Relaxed structures from a DFT study of the I2 stacking fault on (0001) in a random wurtzite Al0.833In0.167N alloy

They can include metastable forms and reference structures, such as a clean host or a free molecule. Learned potentials proposed many of the starting structures, and made any amorphous part.

The alloy (Al60In12N72), relaxed in r2SCAN:
144
Lattice="9.5278 -5.5009 0 0 11.0018 0 1.588 -0.9168 15.3809" pbc="T T T"
Al 3.219 -1.837 0.248
Al 1.59 0.894 0.249
Al 0.043 9.163 0.235
Al 4.699 0.926 0.285
In 7.938 1.007 0.3
In 0.06 3.592 0.316
Al 3.219 3.685 0.285
Al 6.292 3.686 0.252
Al 4.752 6.422 0.315
Al 7.932 6.38 0.324
Al 1.683 6.461 0.306
Al 6.263 -1.849 0.401
N 3.36 -1.899 2.136
N 1.537 1.091 2.133
N 9.523 3.447 2.099
N 6.182 3.542 2.139
N 7.944 -4.422 2.214
N 4.727 0.908 2.224
N 3.161 3.686 2.225
N 1.637 6.393 2.245
N 4.772 6.42 2.219
N 6.345 -1.796 2.301
N 9.528 -1.813 2.436
N 7.953 0.887 2.418
Al 6.331 -3.62 2.847
In 1.615 -0.918 2.841
Al 6.339 1.779 2.842
Al 3.133 1.856 2.788
Al 4.75 4.601 2.763
Al 3.219 7.35 2.818
Al 9.513 -3.629 2.918
Al 4.787 -0.895 2.865
Al 7.935 -0.934 2.931
Al 9.573 1.746 2.89
Al 1.593 4.573 2.883
In 7.892 4.552 2.877
N 4.949 4.712 4.626
N 2.974 1.719 4.693
N 6.53 1.731 4.742
N 3.182 7.575 4.718
N 9.472 -3.727 4.849
N 6.346 -3.608 4.779
N 7.956 -0.959 4.842
N 4.761 -0.853 4.801
N 9.602 1.791 4.811
N 1.47 4.476 4.79
N 7.938 4.553 5.017
N 1.515 10.075 4.968
In 4.751 2.722 5.308
Al 7.926 -2.762 5.441
Al 4.779 -2.669 5.414
Al 3.119 -0.039 5.418
Al 6.405 -0.04 5.4
Al 1.516 2.687 5.44
Al 8.025 2.689 5.431
In 3.184 5.565 5.421
Al 6.392 5.597 5.427
Al 9.517 -0.033 5.453
Al 9.493 5.488 5.531
Al 1.583 8.267 5.464
N 3.013 -0.113 7.301
N 6.504 -0.089 7.291
N 8.112 2.634 7.314
N 6.338 5.736 7.32
N 7.941 -2.759 7.366
N 4.751 -2.702 7.352
N 9.581 -0.023 7.407
N 1.575 2.72 7.399
N 4.608 2.849 7.395
N 9.477 5.475 7.441
N 1.605 8.223 7.384
N 3.196 5.548 7.551
Al 7.94 -4.549 8.019
Al 9.51 -1.86 7.956
Al 6.363 -1.848 7.973
Al 1.547 0.853 7.985
In 4.744 0.857 8.033
Al 7.975 0.88 7.977
Al 9.568 3.624 8.01
Al 3.133 3.722 8.044
In 6.412 3.725 8
Al 1.613 6.442 8.028
Al 4.77 6.506 8.037
Al 3.154 9.139 8
N 9.375 -1.925 9.83
N 3.202 -1.84 9.929
N 6.295 -1.793 9.887
N 1.605 0.679 9.864
N 7.728 1.03 9.864
N 9.519 3.596 9.93
N 3.336 3.767 9.926
N 7.925 6.38 9.948
N 1.752 6.522 9.91
N 4.819 6.477 9.946
N 6.36 3.697 10.125
N 4.713 0.933 10.158
Al 7.831 -2.769 10.466
In 9.497 0.07 10.537
In 1.63 2.677 10.548
Al 9.525 5.418 10.503
Al 3.257 5.557 10.544
Al 4.765 -2.728 10.562
Al 3.179 -0.069 10.606
Al 6.303 0.01 10.593
Al 4.793 2.775 10.643
Al 7.917 2.776 10.598
Al 6.326 5.516 10.589
Al 1.627 8.288 10.564
N 7.739 -2.663 12.32
N 9.675 5.395 12.4
N 3.221 -0.053 12.511
N 6.344 0.022 12.503
N 4.781 2.738 12.541
N 7.935 2.797 12.513
N 6.174 5.426 12.465
N 3.17 5.503 12.462
N 1.627 8.279 12.489
N 4.742 8.253 12.496
N 9.524 0.246 12.658
N 1.771 2.631 12.674
Al 3.196 -1.843 13.129
Al 6.29 -1.791 13.108
In 9.497 -1.822 13.104
Al 1.651 0.796 13.116
Al 4.756 0.922 13.109
Al 7.864 0.999 13.135
Al 9.558 3.631 13.113
Al 3.263 3.699 13.141
Al 6.327 3.667 13.118
Al 4.727 6.426 13.115
In 7.934 6.393 13.123
Al 1.666 6.48 13.101
N 6.344 -1.813 15.031
N 1.569 0.676 14.979
N 4.726 0.937 15.044
N 7.733 1.017 15.002
N 6.353 3.712 15.044
N 3.35 3.78 15.027
N 4.816 6.444 15.034
N 1.797 6.489 14.975
N 3.221 -1.842 15.06
N 9.516 3.63 15.06
N 9.359 -1.935 15.175
N 7.932 6.407 15.25

The alloy (Al60In12N72), relaxed in r2SCAN:
144
Lattice="9.5278 -5.5009 0 0 11.0018 0 -1.588 -0.9168 15.3774" pbc="T T T"
Al 0.042 9.182 0.217
Al 3.22 -1.848 0.258
Al 1.607 0.899 0.266
Al 4.715 0.91 0.272
In 7.932 1.012 0.333
In 0.064 3.6 0.333
Al 3.229 3.68 0.271
Al 6.28 3.684 0.272
Al 4.745 6.4 0.336
Al 7.921 6.377 0.308
Al 1.675 6.48 0.287
Al 6.26 -1.868 0.399
N -0.003 9.005 2.073
N 7.926 -4.425 2.181
N 3.36 -1.927 2.154
N 4.765 0.866 2.194
N 1.577 1.114 2.169
N 6.157 3.538 2.173
N 3.174 3.673 2.19
N 1.612 6.443 2.204
N 6.341 -1.843 2.292
N 4.759 6.372 2.26
N 7.944 0.896 2.467
N 0.018 3.712 2.476
Al 3.228 1.854 2.777
Al 1.644 4.633 2.81
Al 3.204 7.32 2.844
Al 6.319 -3.661 2.864
Al 7.901 -0.953 2.929
In 1.633 -0.905 2.854
Al 4.801 -0.931 2.861
Al 6.315 1.779 2.891
Al -0.04 1.866 2.872
Al 4.715 4.559 2.857
In 7.878 4.561 2.861
Al 0.03 7.319 2.867
N 3.376 1.732 4.688
N 1.789 4.727 4.666
N 6.292 -3.718 4.813
N 7.781 -1.049 4.826
N 4.781 -0.938 4.785
N -0.193 1.691 4.756
N 6.395 1.799 4.809
N 4.772 4.569 4.797
N 3.176 7.412 4.77
N 0.027 7.572 4.757
N 1.598 -0.851 4.997
N 7.869 4.562 4.985
In 1.595 2.719 5.297
Al 4.758 -2.743 5.414
Al 3.255 -0.018 5.417
Al 4.842 2.729 5.382
In -0.007 5.539 5.418
Al 3.25 5.603 5.392
Al 7.857 -2.832 5.457
Al -0.071 -0.054 5.482
Al 6.327 -0.019 5.455
Al 7.93 2.753 5.468
Al 6.3 5.486 5.475
Al 1.615 8.314 5.473
N 4.77 -2.745 7.345
N 3.352 -0.073 7.303
N 4.927 2.665 7.275
N 3.18 5.735 7.292
N 7.919 -2.787 7.411
N -0.177 -0.123 7.35
N 6.402 -0.01 7.407
N 7.954 2.715 7.388
N 1.434 2.841 7.388
N 6.287 5.478 7.4
N 1.585 8.288 7.393
N 0.022 5.538 7.552
Al 7.881 -4.651 7.991
Al 6.333 -1.851 7.954
Al 3.198 -1.839 7.978
In 1.57 0.851 8.032
Al 4.808 0.91 7.971
Al 7.969 0.937 8.031
Al 6.39 3.633 7.994
Al -0.044 3.711 8.044
In 3.228 3.731 7.996
Al 1.604 6.491 8.034
Al 4.768 6.462 8.002
Al -0.024 9.126 8.02
N 6.195 -1.922 9.827
N 7.944 -4.822 9.87
N 3.123 -1.789 9.891
N 4.554 1.043 9.857
N 8.103 1.02 9.913
N 6.339 3.602 9.919
N 0.157 3.762 9.926
N 4.749 6.383 9.937
N 1.645 6.47 9.943
N 0.023 9.157 9.941
N 3.18 3.698 10.119
N 1.536 0.931 10.158
Al 4.657 -2.767 10.467
In 6.317 0.072 10.534
Al 6.343 5.419 10.508
Al 0.081 5.554 10.543
In 7.975 -2.823 10.551
Al -0.003 -0.069 10.604
Al 3.129 0.014 10.59
Al 1.615 2.773 10.641
Al 4.74 2.782 10.593
Al 7.974 2.787 10.564
Al 3.151 5.516 10.584
Al 1.59 8.27 10.558
N 4.569 -2.664 12.322
N 6.496 5.396 12.407
N 0.043 -0.051 12.51
N 3.172 0.021 12.502
N 1.604 2.737 12.54
N 4.758 2.797 12.504
N 7.976 2.78 12.49
N 2.996 5.423 12.456
N -0.008 5.504 12.464
N 1.567 8.25 12.491
N 8.119 -2.869 12.68
N 6.345 0.244 12.654
Al 8.005 -4.704 13.123
Al 3.114 -1.796 13.103
In 6.321 -1.818 13.119
Al 1.582 0.919 13.104
Al 4.691 1.001 13.134
Al 8.01 0.98 13.097
Al 6.374 3.63 13.111
Al 0.085 3.698 13.141
Al 3.152 3.666 13.112
Al 1.553 6.424 13.111
In 4.749 6.39 13.121
Al 0.023 9.161 13.125
N 7.929 -4.823 14.994
N 3.169 -1.828 15.024
N 1.56 0.929 15.037
N 4.564 1.019 15.002
N 3.179 3.708 15.032
N 0.174 3.784 15.028
N 1.645 6.439 15.03
N -1.396 6.498 14.969
N 6.327 3.629 15.054
N 0.054 9.166 15.058
N 6.182 -1.932 15.195
N 4.741 6.395 15.244

The alloy (Al60In12N72), relaxed in r2SCAN:
144
Lattice="9.5278 -5.5009 0 0 11.0018 0 0 1.8336 15.3811" pbc="T T T"
Al 6.291 3.679 0.248
Al 0.049 9.16 0.238
Al 3.219 9.163 0.239
Al 1.601 0.91 0.262
Al 4.695 0.926 0.285
In 7.917 1.003 0.31
In 0.046 3.598 0.306
Al 3.218 3.686 0.284
Al 4.76 6.396 0.315
Al 7.933 6.373 0.32
Al 1.671 6.46 0.303
Al 6.256 -1.86 0.406
N 6.194 3.529 2.133
N 0.024 8.944 2.109
N 3.363 9.094 2.121
N 4.719 0.906 2.22
N 1.568 1.139 2.155
N 3.158 3.702 2.221
N 1.617 6.398 2.243
N 4.795 6.363 2.223
N 7.951 6.566 2.203
N 6.33 -1.827 2.311
N 9.495 -1.798 2.422
N 7.901 0.882 2.431
Al 3.177 1.897 2.832
Al 4.765 4.547 2.798
Al 3.244 7.325 2.76
In 1.643 10.12 2.818
Al 9.505 -3.614 2.898
Al 4.78 -0.898 2.858
Al 7.898 -0.939 2.949
Al 9.526 1.731 2.884
Al 6.301 1.787 2.881
In 7.912 4.538 2.86
Al 1.566 4.578 2.857
Al 6.336 7.344 2.854
N 3.358 7.474 4.622
N 4.977 4.478 4.701
N 9.466 -3.692 4.808
N 4.76 -0.838 4.78
N 9.404 1.712 4.793
N 6.366 1.805 4.803
N 3.189 1.897 4.778
N 1.423 4.483 4.751
N 6.362 7.309 4.8
N 7.879 -0.966 4.875
N 1.604 10.327 4.935
N 8.011 4.534 4.987
In 3.205 5.479 5.313
Al 7.909 -2.783 5.448
Al 6.343 0.003 5.442
Al 1.528 2.694 5.381
Al 4.823 2.719 5.381
Al 6.426 5.478 5.422
Al 4.83 8.346 5.373
Al 9.462 -0.074 5.46
Al 3.22 0.1 5.463
Al 7.927 2.701 5.483
Al 9.518 5.55 5.518
In 1.594 8.279 5.459
N 1.415 2.619 7.27
N 4.918 2.673 7.276
N 6.498 5.419 7.308
N 4.762 8.485 7.279
N 7.885 -2.79 7.381
N 6.356 0.005 7.366
N 9.514 -0.033 7.414
N 3.185 0.064 7.389
N 7.99 2.723 7.43
N 3.02 5.602 7.398
N 0.007 10.995 7.427
N 1.61 8.295 7.582
Al 9.479 -1.91 7.961
Al 6.36 -1.799 7.99
Al 1.57 0.888 8.015
Al 4.788 0.919 7.986
Al 7.925 0.889 7.972
In 3.142 3.602 8.015
Al 6.382 3.651 7.967
Al 7.966 6.385 8.016
In 4.807 6.493 8.017
Al 0.025 9.2 8.041
Al 3.196 9.26 8.033
Al 1.544 6.467 8.058
N 7.789 0.822 9.843
N 0.012 3.42 9.846
N 6.34 -1.873 9.929
N 1.618 0.912 9.939
N 4.713 0.966 9.896
N 6.137 3.79 9.857
N 7.923 6.353 9.934
N 1.746 6.514 9.937
N 3.239 9.228 9.945
N 0.163 9.276 9.921
N 3.121 3.683 10.144
N 4.767 6.452 10.135
Al 7.935 -2.832 10.505
Al 6.244 -0.021 10.465
In 7.904 2.823 10.532
In 0.041 5.416 10.548
Al 1.671 8.309 10.544
Al 3.181 0.024 10.564
Al 1.588 2.682 10.604
Al 4.713 2.766 10.589
Al 3.202 5.523 10.643
Al 6.326 5.531 10.599
Al 4.742 8.27 10.593
Al 0.037 11.043 10.566
N 6.148 0.081 12.319
N 8.087 -2.855 12.402
N 3.153 0 12.502
N 1.632 2.7 12.509
N 4.754 2.773 12.498
N 3.191 5.486 12.539
N 6.347 5.547 12.511
N 4.588 8.177 12.467
N 1.582 8.255 12.466
N 0.039 11.03 12.493
N 7.933 2.997 12.654
N 0.179 5.38 12.677
In 6.346 -1.86 13.127
Al 1.606 0.912 13.132
In 7.904 0.93 13.1
Al 4.702 0.96 13.106
Al 0.064 3.546 13.121
Al 3.168 3.673 13.109
Al 6.274 3.748 13.132
Al 1.673 6.448 13.14
Al 4.738 6.414 13.113
Al 7.969 6.379 13.114
Al 0.072 9.23 13.102
Al 3.139 9.173 13.119
N 9.512 -2.077 14.986
N 4.755 0.936 15.029
N 3.14 3.691 15.039
N 6.138 3.765 14.995
N 1.757 6.529 15.027
N 4.765 6.452 15.034
N 0.195 9.235 14.979
N 3.23 9.184 15.044
N 1.633 0.916 15.067
N 7.93 6.374 15.062
N 7.755 0.815 15.171
N 6.342 9.148 15.251

The alloy (Al60In12N72), relaxed in r2SCAN:
144
Lattice="9.5278 -5.5009 0 0 11.0018 0 -1.588 0.9168 15.3813" pbc="T T T"
Al 0.04 9.173 0.217
Al 3.22 -1.847 0.251
Al 1.596 0.891 0.255
Al 4.703 0.916 0.277
In 7.914 1.015 0.314
In 0.044 3.591 0.31
Al 3.224 3.681 0.299
Al 6.288 3.687 0.254
Al 4.76 6.409 0.32
Al 7.94 6.375 0.32
Al 1.673 6.473 0.319
Al 6.26 -1.855 0.4
N 3.369 -1.928 2.14
N 1.553 1.085 2.145
N 6.177 3.552 2.143
N -0.013 8.982 2.068
N 7.973 -4.423 2.201
N 4.732 0.877 2.205
N 4.805 6.395 2.228
N 6.345 -1.812 2.296
N 3.165 3.679 2.252
N 1.61 6.431 2.269
N 7.884 0.918 2.44
N -0.03 3.706 2.429
Al 6.375 -3.63 2.843
In 1.63 -0.941 2.837
Al 3.166 1.816 2.791
Al 1.569 4.594 2.843
Al 4.765 4.592 2.814
Al 3.261 7.321 2.826
Al 4.79 -0.925 2.872
Al 7.9 -0.907 2.927
Al 6.265 1.812 2.888
Al 0.004 1.887 2.91
In 7.894 4.559 2.88
Al -0.035 7.305 2.87
N 3.147 1.58 4.681
N 1.432 4.52 4.707
N 4.964 4.692 4.706
N 3.385 7.423 4.728
N -0.202 7.47 4.746
N 6.454 -3.629 4.764
N 4.783 -0.928 4.798
N 7.883 -0.881 4.826
N 0.016 1.805 4.831
N 6.264 1.865 4.813
N 7.951 4.605 5.004
N 1.591 9.996 4.962
In 3.227 3.609 5.299
Al 6.355 -1.831 5.406
Al 1.568 0.832 5.423
Al 4.741 0.87 5.403
Al 7.856 0.951 5.397
Al -0.091 3.67 5.383
In 1.575 6.504 5.377
Al 4.908 6.473 5.361
Al 7.968 -4.568 5.46
Al 3.239 -1.831 5.459
Al 6.372 3.671 5.471
Al -0.024 9.18 5.511
N 6.343 -1.832 7.335
N 1.577 0.725 7.313
N 4.74 0.898 7.335
N -0.185 3.784 7.301
N 4.979 6.512 7.277
N 7.98 -4.593 7.371
N 7.881 0.954 7.355
N 3.31 3.585 7.384
N 6.366 3.648 7.398
N 3.214 9.137 7.389
N 0 9.167 7.406
N 1.438 6.551 7.482
Al 7.893 -2.778 7.948
Al 6.318 -0.015 7.912
Al 4.81 -2.739 7.985
Al 3.177 -0.029 7.976
In 1.512 2.724 8.023
Al 4.797 2.71 7.999
Al 7.969 2.762 7.982
Al 6.415 5.48 7.986
Al -0.07 5.568 7.984
In 3.229 5.569 8.035
Al 1.586 8.327 8.046
Al -0.007 10.965 8.008
N 7.949 -2.983 9.84
N 6.194 -0.098 9.797
N 0.028 -0.007 9.939
N 3.12 0.037 9.894
N 4.574 2.85 9.892
N 8.125 2.838 9.878
N 6.35 5.431 9.919
N 0.16 5.595 9.887
N 4.762 8.199 9.932
N 1.643 8.309 9.96
N 1.53 2.773 10.159
N 3.185 5.525 10.156
In 7.981 -0.987 10.533
Al 4.658 -0.943 10.465
In 6.344 1.892 10.531
Al 6.356 7.246 10.513
Al 1.59 -0.896 10.578
Al -0.004 1.768 10.605
Al 3.124 1.844 10.595
Al 4.75 4.604 10.606
Al 7.984 4.608 10.561
Al 3.157 7.349 10.599
Al 0.09 7.379 10.554
Al 1.611 4.609 10.652
N 4.566 -0.835 12.318
N 6.504 7.226 12.404
N 0.043 1.78 12.51
N 3.163 1.853 12.506
N 4.762 4.63 12.516
N 7.98 4.602 12.488
N -0.007 7.329 12.47
N 3.002 7.261 12.474
N 1.567 10.081 12.506
N 1.598 4.573 12.55
N 8.121 -1.034 12.669
N 6.35 2.076 12.653
Al 8.007 -2.87 13.116
Al 0.021 -0.01 13.127
Al 3.115 0.039 13.107
In 6.32 0.013 13.105
Al 1.578 2.755 13.113
Al 4.688 2.83 13.128
Al 8.014 2.806 13.108
Al 3.151 5.498 13.118
Al 6.381 5.461 13.111
In 4.763 8.223 13.127
Al 1.552 8.254 13.123
Al 0.084 5.529 13.158
N 7.928 -2.993 14.979
N 3.167 0.01 15.027
N 1.551 2.769 15.05
N 4.55 2.855 14.995
N 3.173 5.541 15.043
N -1.392 8.32 14.982
N 1.64 8.267 15.045
N 0.05 -0.01 15.057
N 6.335 5.465 15.051
N 0.171 5.615 15.051
N 6.173 -0.092 15.177
N 4.76 8.235 15.251

The alloy (Al60In12N72), relaxed in r2SCAN:
144
Lattice="9.5278 -5.5009 0 0 11.0018 0 0 -1.8336 15.3852" pbc="T T T"
Al 3.217 -1.847 0.248
Al 0.046 9.172 0.217
Al 1.597 0.893 0.257
Al 4.703 0.918 0.283
In 7.92 1.012 0.316
In 0.044 3.596 0.299
Al 3.224 3.683 0.296
Al 6.288 3.688 0.252
Al 4.761 6.405 0.317
Al 7.936 6.379 0.315
Al 1.673 6.47 0.31
Al 6.264 -1.858 0.397
N 3.361 -1.932 2.136
N 1.556 1.093 2.149
N 6.182 3.557 2.142
N 0.008 8.978 2.071
N 7.963 -4.415 2.196
N 4.734 0.882 2.215
N 3.166 3.684 2.246
N 4.804 6.385 2.224
N 6.351 -1.819 2.296
N 1.613 6.423 2.253
N 9.499 -1.79 2.413
N 7.901 0.912 2.443
Al 3.166 1.836 2.799
Al 1.568 4.594 2.839
Al 4.762 4.585 2.821
Al 3.255 7.307 2.812
Al 6.36 -3.638 2.855
Al 9.523 -3.603 2.897
In 1.635 -0.926 2.855
Al 4.791 -0.936 2.851
Al 7.908 -0.915 2.936
Al 6.286 1.816 2.876
Al 9.515 1.797 2.876
In 7.911 4.565 2.854
N 3.151 1.621 4.7
N 1.42 4.52 4.694
N 4.959 4.671 4.723
N 3.372 7.399 4.701
N 9.513 -3.678 4.805
N 6.413 -3.648 4.789
N 4.775 -0.945 4.761
N 7.891 -0.9 4.847
N 6.308 1.872 4.788
N 9.367 1.958 4.76
N 1.601 -0.95 4.996
N 7.992 4.62 4.971
Al 4.773 0.863 5.315
Al 3.232 -1.857 5.418
Al 6.339 -1.836 5.405
Al 9.454 -1.845 5.413
Al 1.54 0.908 5.427
Al 7.885 0.94 5.401
In 3.204 3.642 5.367
Al 6.423 3.684 5.433
Al 4.865 6.443 5.398
In 1.6 6.478 5.431
Al 7.954 -4.561 5.451
Al 9.526 3.676 5.51
N 4.883 0.825 7.178
N 3.178 -2.053 7.306
N 6.327 -1.853 7.336
N 1.412 1.04 7.329
N 6.542 3.745 7.329
N 7.935 -4.57 7.369
N 9.471 -1.801 7.368
N 7.956 0.911 7.356
N 4.797 6.384 7.353
N 0.041 9.133 7.408
N 3.03 3.787 7.471
N 1.593 6.422 7.549
Al 7.901 -2.755 7.933
Al 6.362 -0.022 7.927
Al 9.485 -5.532 7.963
Al 4.774 -2.794 7.972
In 3.13 -0.035 7.988
Al 7.996 2.72 8.003
Al 1.519 2.823 8.001
In 4.8 2.76 8.023
Al 0.01 5.514 7.997
Al 6.39 5.51 7.99
Al 3.191 5.558 8.059
Al 1.594 8.225 8.054
N 7.772 -2.837 9.813
N 6.134 0.119 9.833
N 4.707 -2.718 9.892
N 0.007 -0.229 9.852
N 7.935 2.678 9.932
N 1.743 2.853 9.898
N 6.345 5.452 9.937
N 0.163 5.59 9.896
N 3.235 5.553 9.971
N 1.62 8.255 9.972
N 3.119 0.027 10.13
N 4.764 2.767 10.143
Al 6.242 -3.694 10.473
In 7.897 -0.841 10.522
In 0.033 1.771 10.537
Al 7.941 4.497 10.519
Al 1.586 -0.972 10.61
Al 4.708 -0.904 10.578
Al 3.192 1.857 10.649
Al 6.33 1.855 10.6
Al 1.668 4.635 10.56
Al 4.744 4.59 10.599
Al 0.043 7.362 10.574
Al 3.181 7.353 10.587
N 6.151 -3.586 12.324
N 8.092 4.476 12.409
N 1.636 -0.963 12.514
N 4.753 -0.895 12.496
N 3.185 1.819 12.546
N 6.347 1.876 12.512
N 4.59 4.503 12.472
N 1.579 4.581 12.474
N 3.157 7.33 12.513
N 0.04 7.355 12.498
N 7.93 -0.669 12.646
N 0.179 1.718 12.672
Al 4.703 -2.709 13.112
In 7.906 -2.732 13.1
Al 0.067 -0.118 13.119
Al 3.169 0.005 13.118
Al 6.274 0.08 13.134
Al 4.737 2.743 13.119
Al 7.968 2.71 13.114
Al 3.142 5.502 13.124
In 6.348 5.472 13.126
Al 0.07 5.557 13.106
Al 1.61 8.245 13.129
Al 1.672 2.779 13.155
N 9.517 -5.743 14.982
N 4.755 -2.737 15.035
N 6.139 0.103 15.001
N 4.762 2.788 15.041
N 1.762 2.864 15.046
N 3.23 5.515 15.045
N 0.194 5.569 14.981
N 3.142 0.019 15.053
N 7.924 2.714 15.057
N 1.639 8.245 15.058
N 7.759 -2.841 15.171
N 6.345 5.485 15.249

The alloy (Al60In12N72), relaxed in r2SCAN:
144
Lattice="9.5278 -5.5009 0 0 11.0018 0 1.588 0.9168 15.3787" pbc="T T T"
Al 0.045 9.172 0.219
Al 1.602 0.893 0.256
Al 4.701 0.915 0.278
In 7.921 1.009 0.318
In 0.045 3.597 0.301
Al 3.223 3.681 0.296
Al 6.288 3.687 0.262
Al 4.76 6.408 0.328
Al 7.94 6.381 0.319
Al 1.672 6.471 0.31
Al 3.219 9.156 0.251
Al 6.264 -1.857 0.398
N 1.568 1.088 2.146
N 9.531 3.476 2.073
N 3.363 9.076 2.135
N 4.73 0.873 2.206
N 6.177 3.552 2.155
N 3.163 3.681 2.245
N 4.798 6.392 2.237
N 7.973 6.59 2.202
N 6.354 -1.819 2.297
N 1.608 6.427 2.253
N 9.507 -1.792 2.418
N 7.899 0.908 2.447
Al 3.174 1.832 2.805
Al 1.573 4.599 2.842
Al 4.75 4.586 2.82
Al 3.24 7.322 2.813
Al 9.545 -3.608 2.896
Al 4.795 -0.937 2.859
Al 7.912 -0.92 2.938
Al 6.273 1.796 2.873
Al 9.509 1.798 2.882
In 7.91 4.567 2.855
Al 6.367 7.366 2.856
In 1.633 10.072 2.854
N 3.167 1.618 4.709
N 1.43 4.536 4.7
N 4.931 4.681 4.718
N 3.334 7.437 4.699
N 9.566 -3.69 4.801
N 4.789 -0.956 4.774
N 7.904 -0.914 4.847
N 6.277 1.832 4.781
N 9.348 1.964 4.769
N 6.424 7.348 4.794
N 7.969 4.622 4.978
N 1.586 10.036 4.986
Al 9.475 -1.857 5.404
Al 6.36 -1.848 5.423
Al 4.758 0.833 5.37
Al 1.584 0.873 5.449
Al 7.868 0.931 5.391
In 3.194 3.639 5.394
Al 6.389 3.654 5.374
Al 4.828 6.476 5.35
Al 7.997 6.455 5.433
Al 3.229 9.18 5.443
Al 9.506 3.686 5.522
In 1.582 6.491 5.452
N 6.466 3.567 7.226
N 9.518 -1.827 7.342
N 4.747 0.705 7.271
N 7.918 0.903 7.333
N 4.615 6.525 7.254
N 8.14 6.523 7.329
N 6.369 -1.869 7.362
N 1.624 0.903 7.363
N 9.548 3.653 7.437
N 3.184 9.157 7.358
N 2.997 3.787 7.518
N 1.537 6.46 7.597
Al 7.969 -2.728 7.993
Al 3.17 -0.047 7.984
Al 6.35 -0.041 7.955
Al 9.476 -0.02 7.962
Al 1.525 2.711 7.989
In 4.737 2.687 8.042
Al 7.949 2.722 7.966
In 6.371 5.538 7.97
Al 9.582 5.491 8.008
Al 3.156 5.59 8.038
Al 1.626 8.298 8.034
Al 4.759 8.288 7.979
N 9.355 -0.101 9.839
N 7.926 -2.794 9.937
N 3.204 -0.003 9.921
N 6.291 0.034 9.88
N 1.58 2.512 9.873
N 7.728 2.859 9.861
N 9.523 5.441 9.934
N 3.376 5.623 9.921
N 4.814 8.294 9.909
N 1.78 8.373 9.917
N 6.357 5.52 10.103
N 4.715 2.767 10.169
Al 9.516 -3.748 10.533
Al 7.82 -0.946 10.48
In 9.511 1.91 10.513
In 1.647 4.526 10.519
Al 4.762 -0.906 10.551
Al 3.171 1.768 10.604
Al 6.303 1.836 10.597
Al 7.919 4.609 10.59
Al 6.325 7.341 10.572
Al 3.27 7.398 10.569
Al 1.631 10.134 10.578
Al 4.802 4.607 10.657
N 7.734 -0.837 12.328
N 9.67 -3.771 12.419
N 4.74 -0.925 12.488
N 3.221 1.78 12.509
N 6.345 1.849 12.506
N 4.782 4.57 12.55
N 7.932 4.632 12.506
N 3.17 7.337 12.476
N 6.169 7.253 12.452
N 1.626 10.116 12.498
N 9.523 2.083 12.64
N 1.774 4.471 12.659
In 7.923 -2.781 13.127
Al 3.199 -0.009 13.126
Al 6.286 0.036 13.108
In 9.497 0.016 13.088
Al 1.655 2.635 13.112
Al 4.757 2.753 13.109
Al 7.866 2.832 13.129
Al 6.327 5.498 13.121
Al 9.552 5.464 13.116
Al 1.658 8.313 13.102
Al 4.73 8.254 13.12
Al 3.264 5.531 13.15
N 6.342 0.01 15.027
N 1.58 2.509 14.978
N 4.73 2.769 15.043
N 7.729 2.855 14.998
N 6.352 5.542 15.043
N 3.35 5.615 15.041
N 1.781 8.321 14.976
N 4.82 8.267 15.041
N 3.228 -0.008 15.054
N 9.51 5.465 15.059
N 9.348 -0.092 15.162
N 7.932 8.234 15.25
